Relaxed structures from a DFT study of one Ti atom on free-standing monolayer h-BN with a four-atom hole (one B and its three neighbours)

They can include metastable forms and reference structures, such as a clean host or a free molecule. Learned potentials proposed many of the starting structures, and made any amorphous part.

A slab (B35N33Ti), relaxed in r2SCAN+rVV10:
69
Lattice="14.9964 0 0 -7.4982 12.9873 0 0 0 14" pbc="T T F"
N 2.261 1.302 6.844
N 12.691 1.33 6.849
N 4.924 1.423 6.85
N 7.49 1.443 6.843
B -1.046 2.14 6.767
B 1.036 2.14 6.822
N -1.22 3.58 6.764
N 1.211 3.582 6.812
B -2.478 4.304 6.802
B -0.002 4.344 6.78
B 2.468 4.299 6.834
N -2.498 5.757 6.791
N 0 5.776 6.777
N 2.496 5.756 6.82
N 9.993 5.778 6.845
B -3.75 6.498 6.809
B -1.251 6.49 6.773
B 1.253 6.49 6.791
B 3.747 6.494 6.837
N -3.757 7.947 6.789
N -1.247 7.93 6.763
N 1.255 7.933 6.78
N 3.761 7.947 6.819
B -5.003 8.706 6.803
B -2.496 8.653 6.766
B 0.004 8.655 6.765
B 2.503 8.656 6.79
B 5.008 8.699 6.834
N -4.987 10.144 6.77
N -2.478 10.088 6.755
N 0.007 10.101 6.762
N 2.496 10.098 6.775
N 5.001 10.146 6.81
N 7.5 10.377 6.847
B -3.72 10.805 6.758
B -1.243 10.821 6.764
B 1.251 10.825 6.771
B 3.735 10.816 6.778
B 6.162 11.019 6.82
B -6.122 11.072 6.782
N -3.78 12.233 6.77
N -1.263 12.266 6.787
N 1.263 12.271 6.788
N 3.787 12.253 6.762
B -5.152 12.752 6.783
B 5.121 12.823 6.766
B -2.544 12.966 6.802
B -0.005 12.985 6.807
B 2.532 12.98 6.799
N 10.054 1.432 6.85
B 3.618 2.083 6.869
B 11.349 2.105 6.871
B 6.207 2.15 6.857
B 8.767 2.156 6.857
N 3.695 3.55 6.868
N 6.228 3.599 6.878
N 8.753 3.604 6.873
N 11.284 3.564 6.852
B 4.967 4.306 6.872
B 7.49 4.333 6.878
B 10.014 4.316 6.858
N 4.997 5.772 6.866
N 7.494 5.792 6.879
B 6.252 6.532 6.873
B 8.739 6.536 6.859
N 6.271 8.011 6.87
N 8.727 8.011 6.852
B 7.503 8.811 6.872
Ti -7.451 12.959 7.245

A slab (B35N33Ti, net moment 4 μB), relaxed in r2SCAN+rVV10:
69
Lattice="14.9964 0 0 -7.4982 12.9873 0 0 0 14" pbc="T T F"
N 2.259 1.301 6.841
N 12.692 1.33 6.844
N 4.923 1.422 6.848
N 7.49 1.443 6.842
N 10.054 1.432 6.849
B -1.046 2.14 6.761
B 1.036 2.141 6.813
N -1.22 3.58 6.756
N 1.211 3.583 6.802
N 11.284 3.564 6.847
B -2.478 4.304 6.795
B -0.002 4.344 6.771
B 2.468 4.3 6.825
N -2.498 5.757 6.785
N 0 5.776 6.769
N 2.496 5.756 6.811
N 9.993 5.777 6.839
B -3.75 6.498 6.804
B -1.252 6.49 6.767
B 1.253 6.49 6.783
B 3.747 6.494 6.829
N -3.757 7.947 6.785
N -1.246 7.93 6.76
N 1.256 7.933 6.774
N 3.761 7.947 6.812
N 8.728 8.01 6.845
B -5.004 8.706 6.797
B -2.496 8.653 6.763
B 0.004 8.655 6.762
B 2.504 8.656 6.785
B 5.008 8.698 6.826
N -4.987 10.144 6.764
N -2.478 10.088 6.756
N 0.007 10.101 6.762
N 2.496 10.098 6.773
N 5.001 10.146 6.802
N 7.501 10.375 6.839
B -3.72 10.805 6.757
B -1.244 10.821 6.766
B 1.251 10.825 6.771
B 3.735 10.816 6.775
B 6.164 11.017 6.812
B -6.123 11.073 6.773
N -3.781 12.232 6.772
N -1.263 12.266 6.789
N 1.263 12.271 6.79
N 3.788 12.253 6.763
B -5.154 12.75 6.783
B 5.122 12.822 6.766
B -2.545 12.965 6.803
B -0.005 12.984 6.808
B 2.532 12.98 6.8
B 3.617 2.082 6.865
B 6.206 2.15 6.855
B 11.349 2.105 6.867
B 8.767 2.156 6.855
N 3.694 3.549 6.862
N 6.228 3.599 6.873
N 8.753 3.603 6.869
B 4.967 4.305 6.866
B 7.49 4.332 6.873
B 10.014 4.316 6.853
N 4.997 5.772 6.858
N 7.495 5.792 6.872
B 6.252 6.531 6.865
B 8.739 6.536 6.853
N 6.271 8.011 6.862
B 7.503 8.811 6.864
Ti -7.449 12.964 7.244
